Relaxed point defects in Li2Ga2GeS6 (Fdd2)

Each is one defect in a periodic cell, named by the atoms that it adds and removes. Nearby atoms may have rearranged, and its site needn't be the most stable one. Unless it was free, the lattice is the bulk crystal's, which may come from another functional.

One interstitial Ge atom (Ga12Ge7Li12S36, charge +3, atomic moments summing to 0.7 μB), relaxed in r2SCAN:
67
Lattice="6.1198 0 -10.2951 6.1198 0 10.2951 6.1198 -11.4314 0" pbc="T T T"
S 11.592 -9.663 -9.761
S 6.837 -1.636 -9.787
Ge 12.304 -11.366 -8.508
Ga 10.571 -8.352 -8.182
Ga 7.706 -3.092 -8.224
S 6.932 -2.986 -6.154
S 11.486 -8.385 -6.137
Li 8.092 -0.972 -5.19
Li 10.265 -10.394 -5.112
Li 11.306 -6.205 -5
S 8.442 -7.398 -4.653
S 9.828 -4.129 -4.692
Li 5.101 -4.584 -3.523
Ge 9.021 -5.71 -3.351
Ga 7.509 -8.864 -3.11
Ga 10.819 -2.692 -3.143
S 11.642 -9.672 -2.92
Li 13.23 -7.514 -2.914
S 6.739 -1.707 -2.851
S 10.936 -6.259 -2.269
S 7.257 -5.201 -2.087
Li 16.328 -10.416 -1.81
Li 1.947 -1.055 -1.835
Ge 12.261 -11.381 -1.641
Ga 10.54 -8.344 -1.366
Ga 7.823 -3.107 -1.368
S 3.699 -3.98 -1.291
S 8.406 -8.83 -1.051
S 14.839 -7.454 -1.101
S 9.976 -2.74 -1.052
S 4.237 -0.353 -0.502
S 14.07 -10.871 -0.428
Li 6.961 -7.065 -0.212
Li 11.226 -4.687 -0.09
Ge 3.037 -5.616 0.039
Ga 4.606 -2.462 0.138
Ga 13.641 -8.758 0.373
S 11.492 -8.266 0.67
S 6.793 -2.826 0.723
S 4.91 -6.155 1.251
S 13.478 -5.193 1.269
Li 10.104 -10.073 1.674
S 9.893 -4.003 2.14
Li 8.249 -0.109 2.085
S 8.496 -7.387 2.164
S 3.848 -2.613 2.297
S 14.531 -8.81 2.448
Ge 5.754 -4.083 2.513
S 8.001 -10.863 2.991
S 10.535 -0.458 3.065
Ge 9.275 -5.717 3.379
Li 13.133 -6.994 3.466
Ga 10.874 -2.629 3.74
Ga 7.56 -8.75 3.772
S 11.552 -9.699 3.92
S 6.825 -1.614 3.856
S 7.36 -5.071 4.495
S 10.995 -6.203 4.715
Ge 12.166 -11.412 5.179
Ga 10.59 -8.326 5.512
Ga 7.806 -2.975 5.456
S 8.428 -8.727 5.822
S 9.973 -2.683 5.791
S 14.03 -10.96 6.362
S 4.249 -0.566 6.372
S 6.878 -3.052 7.479
S 11.474 -8.453 7.561

One interstitial Ge atom (Ga12Ge7Li12S36, charge +1, atomic moments summing to 0.6 μB), loosely relaxed in r2SCAN:
67
Lattice="6.1198 0 -10.2951 6.1198 0 10.2951 6.1198 -11.4314 0" pbc="T T T"
S 11.526 -9.658 -9.777
S 6.718 -1.6 -9.825
Ge 12.199 -11.359 -8.519
Ga 7.704 -2.988 -8.273
Ga 10.503 -8.279 -8.228
S 11.424 -8.445 -6.168
S 6.936 -2.959 -6.183
Li 10.173 -10.41 -5.195
Li 8.133 -0.965 -5.195
Li 11.239 -6.324 -4.975
S 10.125 -4.058 -4.913
S 8.44 -7.296 -4.679
Li 5.045 -4.716 -3.494
Ge 8.979 -5.565 -3.318
Ga 7.522 -8.763 -3.161
Li 13.562 -6.935 -3.2
Ga 10.868 -2.699 -3.176
S 11.619 -9.74 -3.03
S 6.864 -1.67 -2.952
S 11.06 -6.309 -2.392
S 7.047 -5.25 -2.033
Li 16.285 -10.303 -1.772
Li 1.957 -0.908 -1.76
Ge 12.282 -11.4 -1.74
Ga 10.599 -8.349 -1.486
Ga 7.698 -3.162 -1.382
S 3.711 -3.991 -1.23
S 9.915 -2.98 -1.156
S 8.427 -8.725 -1.108
S 14.747 -7.409 -1.131
S 4.287 -0.427 -0.587
S 14.067 -10.851 -0.48
Li 11.369 -4.828 -0.309
Li 7.035 -6.903 -0.04
Ge 3.093 -5.654 0.089
Ga 4.717 -2.509 0.196
Ga 13.602 -8.756 0.368
S 11.429 -8.343 0.608
S 6.864 -2.861 0.693
S 4.863 -6.148 1.348
S 13.492 -5.122 1.266
Li 10.11 -10.266 1.531
Li 8.29 -1 1.515
S 8.447 -7.333 2.247
S 9.777 -3.986 2.303
S 3.764 -2.323 2.263
S 14.465 -8.685 2.433
S 7.91 -10.856 2.968
S 10.394 -0.5 2.995
Ge 5.414 -3.764 3.295
Li 13.307 -6.701 3.401
Ge 9.217 -5.718 3.552
Ga 7.505 -8.754 3.786
Ga 10.856 -2.62 3.81
S 11.531 -9.842 3.864
S 6.84 -1.778 4.027
S 11.077 -6.278 4.665
S 7.567 -5.291 5.042
Ge 6.058 -0.015 5.227
Ga 10.605 -8.398 5.422
Ga 7.906 -3.107 5.676
S 8.438 -8.776 5.819
S 10.059 -2.644 5.909
S 14.042 -10.913 6.363
S 4.264 -0.554 6.449
S 11.462 -8.474 7.487
S 6.907 -2.943 7.656

S in place of one Li atom (Ga12Ge6Li11S37, charge +1), loosely relaxed in r2SCAN:
66
Lattice="6.1198 0 -10.2951 6.1198 0 10.2951 6.1198 -11.4314 0" pbc="T T T"
S 11.598 -9.754 -9.754
S 6.816 -1.697 -9.739
Ge 6.116 -0.016 -8.484
Ga 10.544 -8.377 -8.21
Ga 7.785 -3.101 -8.178
S 11.404 -8.457 -6.133
S 6.92 -3.024 -6.111
Li 10.104 -10.401 -5.26
Li 8.146 -1.068 -5.17
S 8.535 -7.334 -4.71
S 9.928 -3.967 -4.653
Li 13.343 -6.715 -3.511
Ge 9.417 -5.727 -3.476
Li 4.698 -4.715 -3.4
Ga 7.384 -8.625 -3.201
Ga 10.894 -2.595 -3.029
S 11.458 -9.872 -2.91
S 6.773 -1.776 -2.855
S 11.17 -6.244 -2.203
S 7.544 -5.269 -2.167
Li 16.328 -10.274 -1.655
Li 2.103 -1.219 -1.633
Ge 6.083 -0.072 -1.589
Ga 10.723 -8.342 -1.399
Ga 7.852 -2.992 -1.257
S 14.559 -7.427 -1.152
S 8.394 -8.345 -1.077
S 3.667 -4.079 -1.139
S 10.025 -2.765 -0.968
S 14.035 -10.961 -0.412
S 7.957 -6.404 -0.433
S 4.299 -0.576 -0.338
Li 11.146 -4.742 0.085
Ge 15.228 -5.764 0.158
Ga 13.603 -8.845 0.4
Ga 4.726 -2.727 0.398
S 11.406 -8.491 0.705
S 6.91 -3.114 0.747
S 13.386 -5.204 1.323
S 4.774 -6.249 1.366
Li 8.172 -1.1 1.732
Li 10.199 -10.42 1.844
S 8.551 -7.496 2.349
S 9.858 -4.052 2.266
S 14.483 -8.795 2.447
S 3.848 -2.754 2.452
S 10.414 -0.561 3.01
S 7.915 -10.934 3.07
Li 13.176 -6.806 3.341
Li 5.085 -4.716 3.349
Ge 9.157 -5.732 3.526
Ga 10.872 -2.667 3.822
Ga 7.457 -8.824 3.869
S 11.535 -9.682 4.045
S 6.796 -1.563 4.003
S 7.332 -5.154 4.705
S 10.947 -6.202 4.803
Ge 12.222 -11.359 5.318
Ga 7.776 -3.031 5.492
Ga 10.467 -8.314 5.567
S 8.32 -8.747 5.943
S 9.944 -2.667 5.865
S 4.289 -0.479 6.527
S 14.024 -10.79 6.583
S 11.397 -8.271 7.622
S 6.932 -3.002 7.567

S in place of one Li atom (Ga12Ge6Li11S37, charge -1), loosely relaxed in r2SCAN:
66
Lattice="6.1198 0 -10.2951 6.1198 0 10.2951 6.1198 -11.4314 0" pbc="T T T"
Ge 9.161 -5.644 -10.074
S 11.578 -9.744 -9.713
S 6.782 -1.669 -9.746
Ge 6.096 -0.005 -8.45
Ga 10.623 -8.28 -8.18
Ga 7.797 -3.037 -8.177
S 11.458 -8.441 -6.096
S 6.932 -3.01 -6.118
Li 10.058 -10.303 -5.256
Li 8.167 -1.09 -5.146
S 9.926 -4.27 -4.613
S 8.472 -7.469 -4.54
Li 13.194 -6.851 -3.462
Li 4.707 -4.797 -3.324
Ga 7.493 -8.897 -3.064
Ge 8.969 -5.816 -3.102
Ga 10.819 -2.804 -3.139
S 11.541 -9.615 -2.866
S 7.072 -4.54 -2.884
S 6.761 -1.376 -2.938
S 11.097 -6.169 -2.15
Li 16.311 -10.553 -1.72
Li 2.15 -1.338 -1.681
Ge 12.231 -11.255 -1.569
Ga 7.699 -2.919 -1.492
Ga 10.753 -8.201 -1.29
S 7.867 -6.634 -1.155
S 14.665 -7.307 -1.115
S 3.636 -3.921 -1.062
S 9.898 -2.75 -1.085
S 8.505 -8.635 -0.983
S 14.072 -10.815 -0.343
S 4.296 -0.4 -0.347
Li 11.049 -4.715 -0.02
Ga 4.749 -2.544 0.431
Ga 13.697 -8.695 0.451
S 6.928 -2.927 0.618
S 11.515 -8.345 0.796
S 4.865 -6.148 1.398
S 13.427 -5.162 1.389
Li 8.169 -1.058 1.671
Li 10.125 -10.132 1.844
S 9.867 -4.139 2.306
S 8.572 -7.568 2.363
S 14.564 -8.666 2.509
S 3.854 -2.661 2.481
S 10.399 -0.595 3.039
S 7.908 -10.965 3.096
Li 5.021 -4.679 3.499
Li 13.33 -6.7 3.55
Ge 9.211 -5.841 3.573
Ga 10.87 -2.721 3.843
Ga 7.511 -8.852 3.924
S 6.844 -1.732 3.944
S 11.6 -9.803 4.009
S 7.375 -5.28 4.75
S 10.993 -6.31 4.868
Ge 6.138 -0.092 5.252
Ga 7.795 -3.151 5.511
Ga 10.575 -8.46 5.59
S 9.96 -2.777 5.894
S 8.405 -8.824 5.98
S 4.311 -0.637 6.423
S 14.082 -11.024 6.502
S 11.447 -8.619 7.647
S 6.886 -3.071 7.551

S in place of one Li atom (Ga12Ge6Li11S37, charge -2, atomic moments summing to 0.7 μB), loosely relaxed in r2SCAN:
66
Lattice="6.1198 0 -10.2951 6.1198 0 10.2951 6.1198 -11.4314 0" pbc="T T T"
Ge 9.162 -5.654 -10.04
S 6.735 -1.671 -9.754
S 11.594 -9.727 -9.706
Ge 6.085 -0.001 -8.443
Ga 10.646 -8.259 -8.167
Ga 7.775 -3.037 -8.19
S 11.494 -8.425 -6.093
S 6.913 -3.006 -6.13
Li 9.953 -10.153 -5.229
Li 8.232 -1.145 -5.147
S 9.94 -4.157 -4.748
S 8.497 -7.493 -4.518
Li 13.22 -6.891 -3.419
Li 4.585 -4.785 -3.317
Ga 10.794 -2.826 -3.192
Ga 7.52 -8.854 -3.031
Ge 8.963 -5.741 -3.04
S 6.783 -1.383 -2.987
S 11.558 -9.627 -2.895
S 6.871 -4.627 -2.873
S 11.32 -6.188 -2.079
Li 16.314 -10.51 -1.733
Li 2.104 -1.291 -1.705
Ge 12.253 -11.269 -1.617
Ga 7.617 -3.019 -1.562
Ga 10.82 -8.178 -1.299
S 9.829 -2.861 -1.152
S 14.747 -7.36 -1.051
S 3.575 -3.932 -1.055
S 8.576 -8.688 -0.962
S 7.864 -6.719 -1.022
S 14.087 -10.838 -0.362
S 4.295 -0.402 -0.408
Li 11.066 -4.785 -0.059
Ga 4.726 -2.538 0.383
Ga 13.717 -8.731 0.48
S 6.899 -2.93 0.58
S 11.535 -8.412 0.814
S 13.429 -5.184 1.424
S 4.863 -6.11 1.45
Li 8.177 -1.097 1.641
Li 10.139 -10.212 1.794
S 9.863 -4.126 2.291
S 8.58 -7.555 2.364
S 3.828 -2.6 2.428
S 14.595 -8.687 2.535
S 10.383 -0.57 3.048
S 7.911 -10.965 3.09
Li 5.056 -4.544 3.49
Ge 9.206 -5.824 3.572
Li 13.375 -6.757 3.653
Ga 10.856 -2.703 3.838
Ga 7.54 -8.849 3.925
S 6.828 -1.704 3.94
S 11.597 -9.803 4.008
S 7.369 -5.269 4.746
S 10.989 -6.29 4.866
Ge 6.13 -0.075 5.278
Ga 7.771 -3.136 5.502
Ga 10.6 -8.443 5.591
S 9.932 -2.751 5.882
S 8.432 -8.825 5.984
S 14.068 -11.018 6.528
S 4.313 -0.601 6.468
S 6.868 -3.039 7.54
S 11.463 -8.592 7.651

S in place of one Ga atom (Ga11Ge6Li12S37, charge +3), loosely relaxed in r2SCAN:
66
Lattice="6.1198 0 -10.2951 6.1198 0 10.2951 6.1198 -11.4314 0" pbc="T T T"
S 11.498 -9.698 -9.858
S 6.89 -1.521 -9.725
Ge 12.071 -11.367 -8.567
Ga 10.526 -8.261 -8.374
Ga 7.817 -3.035 -8.208
S 11.687 -8.407 -6.219
S 6.851 -3.082 -6.193
Li 8.361 -1.79 -4.768
Li 10.162 -11.372 -4.678
S 8.544 -7.437 -4.652
S 9.865 -4.011 -4.572
Ge 9.145 -5.736 -3.355
Li 5.237 -4.338 -3.376
Ga 7.5 -8.843 -3.113
S 11.524 -9.833 -2.978
Li 13.196 -5.699 -2.876
Ga 10.881 -2.716 -2.944
S 6.807 -1.775 -2.791
S 7.321 -5.172 -2.181
S 10.905 -6.258 -2.082
Li 16.325 -10.524 -1.712
Li 2.068 -1.066 -1.651
Ge 12.273 -11.426 -1.634
Ga 10.526 -8.425 -1.416
S 14.586 -7.276 -1.263
S 3.794 -3.939 -1.174
Ga 7.829 -3.134 -1.212
S 8.342 -8.755 -1.039
S 10.014 -2.781 -0.884
Li 6.644 -6.977 -0.606
S 14.074 -10.826 -0.431
S 4.339 -0.477 -0.412
Ge 3.094 -5.643 0.043
Li 11.107 -4.854 0.061
Ga 13.62 -8.685 0.325
Ga 4.771 -2.57 0.412
S 11.426 -8.387 0.661
S 6.918 -3.002 0.827
S 4.95 -6.183 1.225
S 13.527 -5.122 1.266
Li 10.469 -10.44 1.638
Li 8.118 -0.982 1.611
S 9.785 -4.156 2.238
S 14.528 -8.626 2.414
S 8.553 -7.597 2.425
S 3.816 -2.5 2.451
S 7.852 -10.677 2.973
S 10.355 -0.53 2.991
Li 13.405 -6.585 3.433
Li 5.321 -4.169 3.45
Ge 9.201 -5.708 3.68
Ga 10.825 -2.685 3.707
S 7.515 -8.781 3.793
S 11.56 -9.85 3.939
S 6.754 -1.749 3.983
S 11.025 -6.241 4.818
S 7.37 -5.216 4.823
Ge 6.059 -0.091 5.275
Ga 10.662 -8.401 5.429
Ga 7.807 -3.044 5.543
S 8.283 -8.695 5.642
S 9.976 -2.58 5.801
S 13.97 -11.006 6.517
S 4.281 -0.6 6.534
S 11.386 -8.53 7.531
S 6.956 -3.114 7.63

S in place of one Ga atom (Ga11Ge6Li12S37, charge +1), relaxed in r2SCAN:
66
Lattice="6.1198 0 -10.2951 6.1198 0 10.2951 6.1198 -11.4314 0" pbc="T T T"
Ge 9.18 -5.712 -10.153
S 11.609 -9.672 -9.683
S 6.836 -1.565 -9.673
Ge 12.132 -11.397 -8.427
Ga 10.539 -8.314 -8.174
Ga 7.791 -3.062 -8.167
S 13.878 -10.875 -6.981
S 6.938 -2.982 -6.097
S 11.436 -8.61 -5.976
Li 8.275 -1.324 -4.894
Li 10.19 -10.803 -4.839
S 8.526 -7.398 -4.682
S 9.894 -4.03 -4.622
Li 5.123 -4.645 -3.51
Ge 9.186 -5.723 -3.379
Li 13.237 -6.44 -3.341
Ga 7.445 -8.757 -3.133
Ga 10.899 -2.709 -3.016
S 11.566 -9.809 -2.876
S 6.806 -1.717 -2.848
S 7.347 -5.19 -2.206
S 10.975 -6.267 -2.135
Li 2.098 -1.132 -1.774
Li 16.37 -10.395 -1.704
Ge 6.161 -0.024 -1.579
Ga 10.518 -8.387 -1.36
Ga 7.823 -3.118 -1.321
S 14.639 -7.382 -1.166
S 8.319 -8.689 -1.076
S 3.765 -4.061 -1.147
S 10 -2.78 -0.97
S 14.111 -10.941 -0.378
S 4.327 -0.533 -0.391
Li 7.229 -6.563 -0.036
Li 11.037 -4.82 0.108
Ga 13.652 -8.814 0.37
Ga 4.749 -2.653 0.392
S 11.478 -8.443 0.674
S 6.91 -3.096 0.731
S 13.457 -5.157 1.315
S 4.874 -6.208 1.404
Li 10.247 -10.329 1.666
Li 8.223 -1.248 1.727
S 8.722 -7.044 1.766
S 9.912 -3.792 2.277
S 3.832 -2.616 2.442
S 14.504 -8.706 2.467
S 10.364 -0.454 3.114
Ge 9.191 -5.629 3.286
Li 13.252 -6.714 3.387
Li 5.24 -4.42 3.427
S 11.505 -9.85 3.888
S 7.321 -8.855 3.901
Ga 10.893 -2.568 3.9
S 6.791 -1.737 3.978
S 10.953 -6.233 4.608
S 7.413 -5.202 4.657
Ge 6.085 -0.054 5.227
Ga 10.546 -8.352 5.322
Ga 7.828 -3.11 5.525
S 8.243 -8.769 5.754
S 9.977 -2.634 5.942
S 13.982 -10.917 6.472
S 4.327 -0.563 6.525
S 11.339 -8.432 7.422
S 6.951 -3.101 7.596

S in place of one Ga atom (Ga11Ge6Li12S37, charge +2, atomic moments summing to 0.7 μB), loosely relaxed in r2SCAN:
66
Lattice="6.1198 0 -10.2951 6.1198 0 10.2951 6.1198 -11.4314 0" pbc="T T T"
S 11.573 -9.648 -9.747
S 6.851 -1.559 -9.712
Ge 12.131 -11.366 -8.498
Ga 10.514 -8.304 -8.216
Ga 7.818 -3.032 -8.19
S 6.905 -3.005 -6.145
S 11.439 -8.597 -6.035
Li 8.319 -1.536 -4.829
Li 10.111 -11.341 -4.682
S 8.492 -7.427 -4.635
S 9.831 -4.056 -4.609
Li 5.22 -4.424 -3.391
Ge 9.135 -5.743 -3.339
Ga 7.396 -8.795 -3.107
Li 13.193 -5.809 -3.09
S 11.512 -9.875 -2.964
Ga 10.879 -2.746 -3.032
S 6.799 -1.765 -2.797
S 10.925 -6.279 -2.097
S 7.341 -5.21 -2.103
Li 16.354 -10.463 -1.718
Li 2.049 -1.185 -1.679
Ge 6.144 -0.013 -1.6
Ga 10.5 -8.443 -1.446
S 14.596 -7.288 -1.214
Ga 7.847 -3.129 -1.248
S 8.319 -8.755 -1.064
S 3.798 -3.979 -1.134
S 10.034 -2.764 -0.963
S 14.077 -10.851 -0.413
S 4.328 -0.512 -0.387
Li 7.244 -6.748 0.006
Li 11.186 -4.764 0.026
Ge 3.103 -5.669 0.108
Ga 13.627 -8.705 0.336
Ga 4.787 -2.598 0.431
S 11.408 -8.459 0.631
S 6.949 -3.014 0.805
S 13.518 -5.133 1.305
S 4.916 -6.202 1.366
Li 10.266 -10.396 1.692
Li 8.128 -1.008 1.681
S 8.845 -7.305 2.011
S 9.952 -3.95 2.186
S 14.474 -8.651 2.432
S 3.841 -2.567 2.47
S 10.348 -0.483 3.005
S 7.768 -10.823 3.213
Li 5.26 -4.414 3.328
Ge 9.318 -5.656 3.418
Li 13.338 -6.637 3.458
Ga 10.884 -2.589 3.76
S 11.509 -9.846 3.896
S 7.298 -8.827 3.851
S 6.764 -1.701 3.94
S 7.45 -5.208 4.605
S 11.038 -6.225 4.734
Ge 6.057 -0.057 5.241
Ga 10.553 -8.374 5.346
Ga 7.823 -3.077 5.43
S 8.212 -8.715 5.665
S 9.97 -2.565 5.827
S 13.925 -10.97 6.535
S 4.302 -0.606 6.516
S 11.292 -8.483 7.458
S 6.95 -3.2 7.518

S in place of one Ge atom (Ga12Ge5Li12S37, charge +1, atomic moments summing to 0.7 μB), loosely relaxed in r2SCAN:
66
Lattice="6.1198 0 -10.2951 6.1198 0 10.2951 6.1198 -11.4314 0" pbc="T T T"
Ge 9.18 -5.72 -10.159
S 11.622 -9.971 -9.595
S 6.662 -1.486 -9.574
S 6.068 -0.01 -8.321
Ga 10.573 -8.389 -8.108
Ga 7.786 -3.039 -8.106
S 11.511 -8.574 -6.1
S 6.868 -2.884 -6.086
Li 10.115 -10.409 -5.182
Li 8.253 -1.017 -5.184
S 8.488 -7.404 -4.599
S 9.881 -4.036 -4.595
Li 13.219 -6.753 -3.414
Li 5.136 -4.673 -3.415
Ge 9.182 -5.721 -3.343
Ga 7.499 -8.777 -3.012
Ga 10.864 -2.655 -3.013
S 11.51 -9.762 -2.894
S 6.842 -1.665 -2.9
Li 15.843 -10.223 -2.245
Li 2.505 -1.202 -2.233
S 10.993 -6.252 -2.117
S 7.369 -5.18 -2.127
Ge 6.118 0.001 -1.642
Ga 10.545 -8.364 -1.324
Ga 7.808 -3.068 -1.333
S 14.581 -7.361 -1.154
S 3.777 -4.078 -1.155
S 8.367 -8.691 -0.951
S 9.985 -2.742 -0.957
S 4.294 -0.556 -0.451
S 14.065 -10.883 -0.448
Li 7.209 -6.667 -0.009
Li 11.149 -4.762 -0.007
Ga 13.615 -8.782 0.383
Ga 4.744 -2.656 0.378
S 11.448 -8.403 0.732
S 6.912 -3.038 0.727
S 4.897 -6.314 1.324
S 13.467 -5.117 1.325
Li 10.196 -10.333 1.582
Li 8.151 -1.105 1.572
S 8.498 -7.385 2.301
S 9.858 -4.055 2.304
S 14.513 -8.75 2.443
S 3.847 -2.683 2.436
S 10.187 -0.577 3.032
S 8.237 -10.877 3.081
Li 13.216 -6.816 3.419
Li 5.139 -4.617 3.421
Ge 9.176 -5.723 3.584
Ga 7.596 -8.833 3.865
Ga 10.79 -2.637 3.864
S 11.51 -9.74 3.979
S 6.854 -1.676 3.971
S 11.016 -6.227 4.784
S 7.342 -5.201 4.782
Ge 12.244 -11.426 5.217
Ga 10.59 -8.334 5.58
Ga 7.768 -3.091 5.569
S 9.949 -2.729 5.946
S 8.41 -8.688 5.959
S 14.062 -10.863 6.409
S 4.31 -0.571 6.405
S 6.924 -2.98 7.643
S 11.441 -8.45 7.65

Li in place of one S atom (Ga12Ge6Li13S35, charge +1), relaxed in r2SCAN:
66
Lattice="6.1198 0 -10.2951 6.1198 0 10.2951 6.1198 -11.4314 0" pbc="T T T"
S 11.582 -9.846 -9.792
S 6.935 -1.71 -9.764
Ge 6.246 -0.03 -8.49
Ga 10.597 -8.438 -8.273
Ga 8.056 -3.092 -8.271
Li 10.822 -5.078 -6.749
S 7.018 -3.053 -6.254
S 11.439 -8.411 -6.198
Li 8.125 -1.091 -5.154
Li 10.306 -10.343 -5.034
S 8.432 -7.374 -4.572
S 9.779 -4.051 -4.567
Li 13.091 -6.774 -3.437
Li 5.072 -4.758 -3.422
Ge 9.069 -5.695 -3.265
Ga 7.468 -8.802 -3.032
Ga 10.75 -2.656 -2.991
S 6.824 -1.626 -2.954
S 11.553 -9.676 -2.878
S 10.908 -6.208 -2.065
S 7.249 -5.194 -2.043
Li 16.269 -10.418 -1.783
Ge 12.251 -11.401 -1.678
Li 2.105 -1.129 -1.676
Ga 10.514 -8.338 -1.3
S 14.575 -7.401 -1.257
S 3.78 -4.088 -1.29
Ga 7.494 -3.03 -1.176
S 8.364 -8.804 -0.976
S 9.768 -2.692 -0.946
S 14.066 -10.901 -0.425
S 4.426 -0.636 -0.4
Li 6.981 -6.958 -0.173
Ge 3.085 -5.743 0
Li 11.175 -4.544 -0.017
Ga 5.177 -2.797 0.105
Ga 13.591 -8.772 0.295
S 11.437 -8.429 0.744
S 4.895 -6.318 1.225
S 13.574 -5.19 1.283
Li 10.234 -10.438 1.641
Li 14.505 -11.275 2.173
S 8.461 -7.365 2.199
S 9.711 -3.977 2.219
S 4.222 -2.927 2.245
S 14.522 -8.784 2.371
Li 7.122 -3.512 2.426
S 8.04 -10.888 3.02
S 10.603 -0.503 3.121
Li 13.173 -6.861 3.367
Ge 9.151 -5.727 3.498
Ga 7.509 -8.769 3.771
Ga 10.931 -2.675 3.769
S 7.053 -1.488 3.913
S 11.547 -9.721 3.985
S 7.265 -5.058 4.569
S 10.971 -6.226 4.7
Ge 12.229 -11.394 5.254
Ga 10.528 -8.339 5.537
Ga 7.834 -3.014 5.53
S 8.34 -8.625 5.839
S 10.035 -2.792 5.833
S 4.274 -0.56 6.394
S 14.036 -10.916 6.495
S 11.406 -8.435 7.597
S 6.856 -2.999 7.557

Li in place of one S atom (Ga12Ge6Li13S35, charge +3), relaxed in r2SCAN:
66
Lattice="6.1198 0 -10.2951 6.1198 0 10.2951 6.1198 -11.4314 0" pbc="T T T"
S 11.572 -9.731 -9.84
S 6.954 -1.659 -9.73
Ge 12.329 -11.378 -8.553
Ga 10.638 -8.369 -8.273
Ga 7.932 -3.005 -8.098
S 11.443 -8.47 -6.16
S 6.939 -2.941 -6.085
Li 10.441 -6.222 -6.049
Li 9.599 -10.199 -5.896
Li 8.003 -0.91 -5.164
S 8.522 -7.23 -4.532
S 9.881 -4.061 -4.523
Li 5.378 -4.101 -3.389
Ga 7.847 -8.814 -3.056
Ge 9.181 -5.631 -3.132
Li 13.089 -7.309 -2.959
Ga 10.882 -2.622 -3.044
S 11.573 -9.563 -2.765
S 6.77 -1.618 -2.83
S 7.33 -5.132 -1.977
S 10.987 -6.148 -1.909
Li 16.068 -10.438 -1.778
Ge 12.225 -11.322 -1.587
Li 2.144 -1.03 -1.646
Ga 7.798 -3.002 -1.273
Ga 10.58 -8.27 -1.127
S 14.799 -7.413 -1.056
S 3.852 -3.951 -1.128
S 9.986 -2.621 -0.971
S 8.389 -8.698 -0.921
S 14.065 -10.834 -0.399
S 4.278 -0.395 -0.384
Li 11.401 -4.456 0.007
Li 7.163 -6.757 0.082
Ge 3.147 -5.631 0.141
Ga 4.738 -2.475 0.424
Ga 13.684 -8.762 0.48
S 6.946 -2.768 0.803
S 11.523 -8.354 0.909
Li 8.868 -1.214 1.05
S 13.572 -5.09 1.326
S 4.931 -6.173 1.43
Li 10.241 -10.399 1.766
S 9.933 -3.991 2.163
S 8.521 -7.342 2.274
S 14.596 -8.667 2.538
S 3.997 -2.624 2.536
Li 5.989 -4.135 2.577
S 10.458 -0.537 2.844
S 7.965 -10.829 3.023
Li 12.832 -6.889 3.002
Ge 9.214 -5.617 3.459
Ga 10.911 -2.606 3.72
Ga 7.521 -8.735 3.836
S 11.523 -9.644 3.942
S 7.304 -5.047 4.559
S 10.994 -6.03 4.773
Ga 10.483 -8.127 5.343
S 9.947 -2.485 5.781
Ge 11.939 -10.623 5.873
S 8.413 -8.663 5.895
Ga 8.014 -3.441 5.895
S 14.101 -10.956 6.324
S 4.175 -0.551 6.439
S 11.592 -8.83 7.291
S 6.933 -2.963 7.719

Li in place of one S atom (Ga12Ge6Li13S35, charge -1), relaxed in r2SCAN:
66
Lattice="6.1198 0 -10.2951 6.1198 0 10.2951 6.1198 -11.4314 0" pbc="T T T"
Ge 9.12 -5.7 -10.148
S 11.491 -9.833 -9.729
Ge 6.037 -0.018 -8.365
Ga 10.559 -8.364 -8.239
Ga 7.705 -3.039 -8.093
S 11.543 -8.264 -6.193
S 6.888 -2.904 -6.001
Li 10.042 -9.973 -5.166
Li 8.168 -0.945 -5.093
S 8.659 -7.508 -4.471
S 9.749 -4.022 -4.493
Li 5.645 -4.593 -4.102
Ge 9.228 -5.765 -3.228
Ga 7.504 -8.882 -2.974
Li 13.058 -7.424 -2.991
Ga 10.895 -2.669 -2.983
S 6.78 -1.604 -2.952
S 11.582 -9.614 -2.827
Li 2.581 -1.642 -2.625
S 7.327 -5.191 -2.173
S 10.967 -6.211 -1.898
Li 16.322 -10.431 -1.715
Ge 12.252 -11.384 -1.626
Ga 7.74 -3.051 -1.395
Ga 10.491 -8.357 -1.184
S 3.671 -4.075 -1.165
S 14.567 -7.479 -1.013
S 9.88 -2.599 -0.984
S 8.323 -8.751 -0.905
S 4.235 -0.57 -0.609
S 14.029 -10.926 -0.364
Li 7.142 -6.72 -0.044
Li 11.243 -4.252 0.253
Ga 4.66 -2.643 0.316
Ga 13.544 -8.868 0.539
S 6.818 -3.081 0.656
S 12.739 -1.736 0.672
S 11.354 -8.576 0.864
S 4.875 -6.27 1.246
S 13.502 -5.198 1.472
Li 10.186 -10.695 1.689
Li 8.396 -1.71 1.992
S 8.273 -7.039 2.211
S 9.89 -3.885 2.324
S 3.729 -2.407 2.357
S 14.545 -8.781 2.55
S 7.92 -10.842 3.04
S 10.413 -0.401 3.296
Li 6.4 -6.034 3.405
Li 13.613 -6.784 3.52
Ga 7.617 -8.655 3.655
S 11.531 -9.836 3.926
Ge 9.27 -5.558 3.913
Ga 10.788 -2.585 3.945
Li 5.094 -3.395 3.961
S 6.826 -1.709 3.959
S 11.5 -6.353 4.502
Ge 6.149 -0.041 5.188
Ga 7.452 -3.84 5.272
Ga 10.759 -8.255 5.431
S 8.514 -8.41 5.701
S 9.747 -3.099 5.857
S 14.104 -10.934 6.397
S 4.354 -0.572 6.452
S 6.876 -3.255 7.537
S 11.444 -8.507 7.559
